Relaxed surfaces of BaInCuS3 (Cmcm)

Miller indices refer to the conventional cell with roughly a = 3.9 Å, b = 13.3 Å, c = 9.9 Å. A slab's termination, or an adsorbate's site, needn't be the most stable one. Unless it was free, the lattice is the bulk crystal's, which may come from another functional.

A (130) slab (8 Ba, 8 Cu, 8 In and 24 S atoms), relaxed in r2SCAN+rVV10:
48
Lattice="8.8253 0 0 0 10.135 0 0 0 26.8477" pbc="T T F"
Cu 5.361 7.601 8.21
S 2.987 7.601 8.423
Ba 8.744 7.601 8.433
S 5.972 5.547 8.627
S 5.972 9.655 8.627
S 1.004 0.482 9.348
S 1.004 4.585 9.348
In 3.57 5.094 9.313
In 3.57 10.109 9.313
S 4.122 2.534 9.427
Ba 7.317 2.534 9.473
Cu 1.848 2.534 10.085
Cu 2.627 7.601 10.752
Ba 6.027 7.601 11.342
S 0.329 7.601 11.448
S 3.461 5.642 11.805
S 3.461 9.56 11.805
In 0.868 -0.001 11.971
In 0.868 5.068 11.971
S 7.145 0.539 12.227
S 7.145 4.528 12.227
S 1.489 2.534 12.438
Ba 4.618 2.534 12.518
Cu 8.016 2.534 13.022
Cu 8.761 7.601 13.826
Ba 3.333 7.601 14.329
S 6.462 7.601 14.409
S 0.807 5.607 14.621
S 0.807 9.596 14.621
In 7.084 0.001 14.876
In 7.084 5.067 14.876
S 4.49 0.575 15.043
S 4.49 4.493 15.043
S 7.623 2.534 15.4
Ba 1.924 2.534 15.506
Cu 5.324 2.534 16.096
Cu 6.103 7.601 16.763
Ba 0.635 7.601 17.375
S 3.83 7.601 17.421
In 4.382 0.026 17.535
In 4.382 5.041 17.535
S 6.948 5.55 17.5
S 6.948 9.653 17.5
S 1.98 0.48 18.221
S 1.98 4.588 18.221
S 4.964 2.534 18.424
Ba 8.034 2.534 18.415
Cu 2.591 2.534 18.637

A (132) slab (10 Ba, 10 Cu, 10 In and 30 S atoms), relaxed in r2SCAN+rVV10 with the first 30 atoms held:
60
Lattice="8.8253 0 0 -3.5327 11.7041 0 0 0 29.9176" pbc="T T F"
Cu -1.688 10.403 12.139
S 0.945 0.837 12.434
In 3.533 1.46 12.424
S 6.12 2.084 12.414
In 6.179 7.312 12.424
Cu 5.221 4.221 12.71
S 3.592 7.615 12.969
Ba -0.176 4.001 13.091
S 2.94 3.922 13.228
S -2.054 9.239 14.155
Ba 1.062 9.16 14.292
S 6.12 5.546 14.414
Cu 4.491 8.94 14.673
S 3.474 0.62 14.949
In 3.533 5.849 14.959
S 3.592 11.077 14.969
In -2.646 11.701 14.959
Cu 2.574 2.758 15.244
S 0.945 6.151 15.504
Ba 6.003 2.537 15.626
S 0.294 2.458 15.762
S 4.125 7.775 16.69
Ba -1.584 7.696 16.826
S 3.474 4.082 16.949
Cu 1.845 7.476 17.208
In 0.886 4.385 17.493
S 0.945 9.614 17.503
In 3.533 10.237 17.493
S -2.705 10.86 17.483
Cu -0.072 1.294 17.779
S -0.249 10.427 7.976
S 6.831 0.568 8.931
Cu 4.597 0.206 8.978
Ba 1.135 0.771 9.166
S 3.691 2.25 9.88
S -0.098 3.82 9.91
In 6.354 2.74 9.984
In -0.412 9.163 9.976
Ba 2.605 5.28 10.421
S 5.611 5.195 10.57
S 5.957 9.088 10.561
Cu -1.121 5.825 10.68
S 0.336 7.26 11.428
S 0.589 10.755 11.749
Ba 3.66 10.85 11.752
Ba 3.406 0.847 18.166
S 6.476 0.942 18.168
S 6.729 4.437 18.489
Cu -0.639 5.872 19.238
S 1.454 6.502 19.348
S 1.108 2.609 19.357
Ba 4.461 6.417 19.497
In 7.478 2.534 19.941
In 0.711 8.957 19.933
S -1.662 7.877 20.007
S 3.374 9.447 20.038
Ba -2.895 10.926 20.752
Cu 2.468 11.491 20.939
S 0.234 11.129 20.987
S 7.314 1.27 21.942

A (011) slab (6 Ba, 6 Cu, 6 In and 18 S atoms), relaxed in r2SCAN+rVV10:
36
Lattice="3.9458 0 0 0 16.5571 0 0 0 28.4238" pbc="T T F"
Cu 0 3.215 8.237
S 1.973 4.278 8.478
S 0 0.938 8.808
S 1.973 8.678 9.538
In 1.973 2.13 10.02
Ba 0 6.024 10.142
In 0 10.316 10.227
S 1.973 12.061 10.342
Ba 0 14.577 10.463
S 0 3.114 11.661
Cu 1.973 8.405 11.829
S 1.973 16.455 11.828
Cu 0 0.959 12.458
S 1.973 6.266 12.749
S 0 9.492 12.679
S 0 13.796 13.59
Ba 1.973 3.156 14.165
In 0 7.251 14.212
In 1.973 15.53 14.212
Ba 1.973 11.346 14.259
S 0 0.706 14.833
S 0 5.011 15.745
S 1.973 8.236 15.674
Cu 0 13.544 15.966
Cu 1.973 6.097 16.595
S 1.973 14.604 16.596
S 0 11.388 16.763
Ba 0 16.482 17.961
S 1.973 2.441 18.082
In 0 4.187 18.197
Ba 0 8.478 18.282
In 1.973 12.372 18.404
S 1.973 5.824 18.886
S 0 13.565 19.616
S 1.973 10.224 19.946
Cu 0 11.287 20.187

A (131) slab (16 Ba, 16 Cu, 16 In and 48 S atoms), relaxed in r2SCAN+rVV10:
96
Lattice="10.8761 0 0 -4.2947 17.1202 0 0 0 27.0479" pbc="T T F"
In 10.689 0.357 7.835
S -2.482 11.503 8.4
S -0.291 2.949 8.53
S 0.359 8.578 8.925
Cu -0.566 10.622 8.942
S 2.413 0.053 8.985
S 4.066 7.44 9.136
S 1.709 15.991 9.102
Cu 7.774 0.196 9.235
Ba 1.4 5.593 9.23
S 4.623 10.896 9.213
Ba -0.942 14.088 9.222
S 6.95 2.32 9.324
Cu 5.783 9.012 9.297
Ba 4.26 13.944 9.34
Ba 6.465 5.396 9.362
S 1.263 11.989 9.45
Cu 1.595 2.149 9.527
S 3.57 3.471 9.52
In 4.664 1.055 9.604
In 2.528 9.53 9.565
S 7.554 8.216 10.3
S 5.341 16.955 10.366
In 7.441 10.868 10.608
In 9.385 2.482 10.727
S 7.049 13.623 11.075
S 9.213 5.058 11.216
Cu 4.252 11.145 11.524
Cu 6.451 2.553 11.607
S 0.979 2.41 11.89
Ba -0.555 7.941 11.937
S -1.252 10.971 12.013
In 1.085 12.047 12.047
Ba -2.698 16.461 11.957
S 4.543 1.183 12.142
In 3.315 3.578 12.142
S 2.392 9.736 12.12
Ba 5 7.761 12.191
Ba 2.746 16.295 12.241
S 5.71 4.691 12.283
S 2.074 5.932 12.287
S 3.466 13.268 12.252
S -0.117 14.456 12.259
Cu 0.212 4.55 12.489
Cu -2.032 13.109 12.473
S 6.086 10.73 12.891
S 8.24 2.156 13.065
In 5.864 13.291 13.428
In 8.014 4.746 13.62
S 5.639 15.881 13.983
S 7.793 7.307 14.157
Cu 5.034 4.927 14.575
Cu 2.791 13.487 14.559
Ba 0.256 1.742 14.806
S 3.12 3.581 14.789
S -0.463 4.769 14.796
S 0.929 12.105 14.761
S -2.707 13.346 14.765
S 0.611 8.3 14.928
Ba -1.997 10.276 14.856
In -0.312 14.459 14.906
S -1.541 16.854 14.906
In 1.918 5.99 15.001
S 4.254 7.066 15.035
Ba 5.7 1.576 15.091
Ba 3.558 10.096 15.111
S 2.023 15.627 15.158
Cu -3.448 15.484 15.441
Cu -1.249 6.891 15.524
S 4.666 12.978 15.832
S 6.83 4.414 15.973
In 4.493 15.555 16.321
In 6.438 7.168 16.44
S 8.537 1.081 16.682
S 6.324 9.82 16.748
In -1.662 16.982 17.444
In 0.474 8.507 17.483
S -0.567 14.566 17.528
Cu 1.407 15.888 17.521
S 1.74 6.048 17.598
Ba 9.619 4.093 17.708
Ba 7.413 12.641 17.686
S 6.928 15.717 17.724
Cu 10.399 0.721 17.813
Ba 3.944 3.949 17.826
S -1.621 7.14 17.835
Cu 8.096 9.025 17.751
Ba 1.603 12.444 17.818
S 1.294 2.046 17.946
S -1.063 10.597 17.912
S 4.884 0.863 18.063
Cu 3.569 7.415 18.106
S 2.644 9.458 18.123
S 3.293 15.088 18.518
S 5.485 6.534 18.648
In 7.484 0.559 19.213
